Relaxed structures: Fm-3m KF(100) on F-43m ZnTe(100)

5 cells of KF(100) on 4 of ZnTe(100), with [031] along [01-1]; the film is strained by +3.1% and +3.1% in the plane and −0.9% along its normal. The learned potential PET-MAD placed the film on the substrate, for up to three pairs of terminations. DFT then relaxed up to 6 Å on each side of the interface, with the rest of the substrate held and the rest of the film rigid, and the same atoms of each slab alone.

The interface (35 F, 35 K, 24 Te and 24 Zn atoms), relaxed in r2SCAN+rVV10:
118
Lattice="0 8.606 0 -8.606 0 0 0 0 48" pbc="T T F"
Zn -0.003 0.005 6.821
Zn -4.306 4.308 6.821
Te -4.299 1.874 6.865
Te -8.604 2.439 6.868
Te -8.602 6.177 6.865
Te -4.301 6.742 6.868
Zn -6.45 2.152 8.458
Zn -2.15 2.154 8.46
Zn -6.452 6.457 8.46
Zn -2.147 6.455 8.458
Te -6.468 0.002 9.995
Te -2.138 0 9.995
Te -6.441 4.303 9.995
Te -2.165 4.304 9.995
Zn -4.303 0 11.52
Zn 0 0 11.52
Zn -4.303 4.303 11.52
Zn 0 4.303 11.52
Te -4.303 2.151 13.041
Te 0 2.151 13.041
Te -4.303 6.455 13.041
Te 0 6.455 13.041
Zn -6.455 2.151 14.563
Zn -2.151 2.151 14.563
Zn -6.455 6.455 14.563
Zn -2.151 6.455 14.563
Te -6.455 0 16.084
Te -2.151 0 16.084
Te -6.455 4.303 16.084
Te -2.151 4.303 16.084
Zn -4.303 0 17.605
Zn 0 0 17.605
Zn -4.303 4.303 17.605
Zn 0 4.303 17.605
Te -4.335 2.143 19.102
Te -8.58 2.161 19.101
Te -8.575 6.452 19.146
Te -4.341 6.459 19.144
Zn -2.154 2.15 20.555
Zn -2.156 6.458 20.606
Zn -6.459 2.155 20.674
Zn -6.457 6.46 20.756
Te -1.867 0.024 22.113
Te -2.448 4.282 22.106
Te -6.552 0.053 22.312
Te -6.368 4.258 22.311
Zn -4.157 0.579 22.981
Zn -0.159 3.756 22.987
F -3.996 1.196 24.893
F -0.341 3.174 24.909
K -6.474 2.188 25.34
K -1.207 0.363 25.402
K -3.17 4.043 25.391
K -8.145 5.832 25.427
K -4.836 7.174 25.446
F -2.188 6.5 25.633
F -5.671 4.742 25.724
F -7.311 8.263 25.727
F -1.356 0.557 28.045
K -0.431 3.08 28.044
F -3.008 3.841 28.039
K -3.927 1.318 28.054
F -6.481 2.197 28.065
F -8.228 5.619 28.092
K -2.181 6.5 28.127
F -4.743 7.387 28.096
K -5.63 4.776 28.175
K -7.343 8.227 28.177
K -1.321 0.476 30.718
F -3.902 1.336 30.718
K -6.484 2.197 30.718
F -0.46 3.058 30.718
K -3.042 3.918 30.718
F -5.624 4.779 30.718
K -8.205 5.639 30.718
F -2.181 6.5 30.718
K -4.763 7.361 30.718
F -7.345 8.221 30.718
F -1.321 0.476 33.331
K -3.902 1.336 33.331
F -6.484 2.197 33.331
K -0.46 3.058 33.331
F -3.042 3.918 33.331
K -5.624 4.779 33.331
F -8.205 5.639 33.331
K -2.181 6.5 33.331
F -4.763 7.361 33.331
K -7.345 8.221 33.331
K -1.321 0.476 35.945
F -3.902 1.336 35.945
K -6.484 2.197 35.945
F -0.46 3.058 35.945
K -3.042 3.918 35.945
F -5.624 4.779 35.945
K -8.205 5.639 35.945
F -2.181 6.5 35.945
K -4.763 7.361 35.945
F -7.345 8.221 35.945
F -1.324 0.477 38.576
K -3.893 1.344 38.563
F -6.488 2.199 38.576
K -0.45 3.066 38.563
F -3.046 3.92 38.576
K -5.614 4.787 38.563
F -8.209 5.641 38.576
K -2.171 6.508 38.563
F -4.767 7.362 38.576
K -7.335 8.229 38.563
K -1.321 0.476 41.179
F -3.905 1.335 41.16
K -6.484 2.197 41.179
F -0.462 3.056 41.16
K -3.042 3.918 41.179
F -5.626 4.777 41.16
K -8.206 5.64 41.179
F -2.184 6.498 41.16
K -4.763 7.361 41.179
F -7.347 8.22 41.16

The strained slab of Fm-3m KF(100) alone (35 F and 35 K atoms), relaxed in r2SCAN+rVV10:
70
Lattice="0 8.606 0 -8.606 0 0 0 0 28.8" pbc="T T F"
K -1.318 0.474 6.553
F -3.9 1.334 6.57
K -6.481 2.195 6.553
F -0.458 3.055 6.57
K -3.039 3.916 6.553
F -5.622 4.777 6.57
K -8.203 5.637 6.553
F -2.179 6.498 6.57
K -4.76 7.358 6.553
F -7.343 8.219 6.57
F -1.319 0.474 9.162
K -3.899 1.334 9.172
F -6.483 2.195 9.162
K -0.457 3.055 9.172
F -3.04 3.916 9.162
K -5.621 4.777 9.172
F -8.204 5.637 9.162
K -2.178 6.498 9.172
F -4.761 7.359 9.162
K -7.342 8.219 9.172
K -1.317 0.473 11.786
F -3.899 1.334 11.786
K -6.481 2.194 11.786
F -0.457 3.055 11.786
K -3.038 3.916 11.786
F -5.62 4.776 11.786
K -8.202 5.637 11.786
F -2.178 6.497 11.786
K -4.76 7.358 11.786
F -7.342 8.219 11.786
F -1.317 0.473 14.399
K -3.899 1.334 14.399
F -6.481 2.194 14.399
K -0.457 3.055 14.399
F -3.038 3.916 14.399
K -5.62 4.776 14.399
F -8.202 5.637 14.399
K -2.178 6.497 14.399
F -4.76 7.358 14.399
K -7.342 8.219 14.399
K -1.317 0.473 17.013
F -3.899 1.334 17.013
K -6.481 2.194 17.013
F -0.457 3.055 17.013
K -3.038 3.916 17.013
F -5.62 4.776 17.013
K -8.202 5.637 17.013
F -2.178 6.497 17.013
K -4.76 7.358 17.013
F -7.342 8.219 17.013
F -1.321 0.475 19.644
K -3.889 1.342 19.631
F -6.485 2.196 19.644
K -0.447 3.063 19.631
F -3.042 3.917 19.644
K -5.611 4.784 19.631
F -8.206 5.639 19.644
K -2.168 6.506 19.631
F -4.763 7.36 19.644
K -7.332 8.227 19.631
K -1.317 0.473 22.247
F -3.902 1.332 22.229
K -6.481 2.195 22.247
F -0.459 3.053 22.229
K -3.039 3.916 22.247
F -5.623 4.775 22.229
K -8.202 5.637 22.247
F -2.18 6.496 22.229
K -4.76 7.358 22.247
F -7.344 8.217 22.229

The interface (35 F, 35 K, 24 Te and 24 Zn atoms), relaxed in r2SCAN+rVV10:
118
Lattice="0 8.606 0 -8.606 0 0 0 0 51.2" pbc="T T F"
Te -4.298 2.135 6.821
Te -8.601 6.438 6.821
Zn -5.872 2.158 8.747
Zn -1.569 6.461 8.747
Zn -2.727 2.161 8.752
Zn -7.03 6.464 8.752
Te -6.455 0.009 10.143
Te -2.15 0.004 10.141
Te -6.453 4.307 10.141
Te -2.152 4.312 10.143
Zn 0 0.021 11.682
Zn -8.605 4.281 11.679
Zn -4.303 4.324 11.682
Zn -4.302 8.584 11.679
Te -4.303 2.151 13.193
Te 0 2.151 13.193
Te -4.303 6.455 13.193
Te 0 6.455 13.193
Zn -6.455 2.151 14.715
Zn -2.151 2.151 14.715
Zn -6.455 6.455 14.715
Zn -2.151 6.455 14.715
Te -6.455 0 16.236
Te -2.151 0 16.236
Te -6.455 4.303 16.236
Te -2.151 4.303 16.236
Zn -4.303 0 17.757
Zn 0 0 17.757
Zn -4.303 4.303 17.757
Zn 0 4.303 17.757
Te -4.303 2.151 19.279
Te 0 2.151 19.279
Te -4.303 6.455 19.279
Te 0 6.455 19.279
Zn -6.431 2.16 20.814
Zn -2.17 2.15 20.779
Zn -6.48 6.446 20.819
Zn -2.131 6.444 20.783
Te -2.114 4.293 22.299
Te -2.173 8.602 22.284
Te -6.483 0.004 22.37
Te -6.436 4.298 22.396
Zn -0.062 0.588 23.737
Zn -4.23 4.887 23.734
Zn -4.308 8.036 23.729
Zn -8.605 3.648 23.763
Te -3.979 6.474 25.635
Te -0.369 2.102 25.692
K -3.701 2.576 28.649
K -7.097 0.838 28.663
F -1.103 1.712 28.681
F -6.281 3.425 28.735
K -0.25 4.317 28.69
F -2.858 5.143 28.7
K -5.485 5.995 28.743
F -8.026 6.876 28.718
K -1.979 7.723 28.656
F -4.54 8.589 28.698
F -7.141 0.839 31.277
K -1.113 1.703 31.278
F -3.693 2.564 31.268
K -6.279 3.415 31.301
F -0.263 4.287 31.281
K -2.848 5.147 31.287
F -5.433 6.009 31.31
K -8.02 6.876 31.3
F -1.983 7.73 31.273
K -4.556 8.591 31.287
K -7.14 0.848 33.904
F -1.116 1.709 33.904
K -3.698 2.57 33.904
F -6.279 3.43 33.904
K -0.255 4.291 33.904
F -2.837 5.151 33.904
K -5.419 6.012 33.904
F -8.001 6.872 33.904
K -1.976 7.733 33.904
F -4.558 8.594 33.904
F -7.14 0.848 36.518
K -1.116 1.709 36.518
F -3.698 2.57 36.518
K -6.279 3.43 36.518
F -0.255 4.291 36.518
K -2.837 5.151 36.518
F -5.419 6.012 36.518
K -8.001 6.872 36.518
F -1.976 7.733 36.518
K -4.558 8.594 36.518
K -7.14 0.848 39.131
F -1.116 1.709 39.131
K -3.698 2.57 39.131
F -6.279 3.43 39.131
K -0.255 4.291 39.131
F -2.837 5.151 39.131
K -5.419 6.012 39.131
F -8.001 6.872 39.131
K -1.976 7.733 39.131
F -4.558 8.594 39.131
K -1.106 1.717 41.749
K -6.269 3.438 41.749
K -2.827 5.159 41.749
K -7.991 6.881 41.749
K -4.548 8.602 41.749
F -7.144 0.85 41.762
F -3.701 2.571 41.762
F -0.259 4.293 41.762
F -5.422 6.014 41.762
F -1.98 7.735 41.762
F -1.118 1.707 44.347
F -6.282 3.429 44.347
F -2.839 5.15 44.347
F -8.003 6.871 44.347
F -4.561 8.592 44.347
K -7.14 0.849 44.365
K -3.698 2.57 44.365
K -0.255 4.291 44.365
K -5.419 6.012 44.365
K -1.976 7.733 44.365
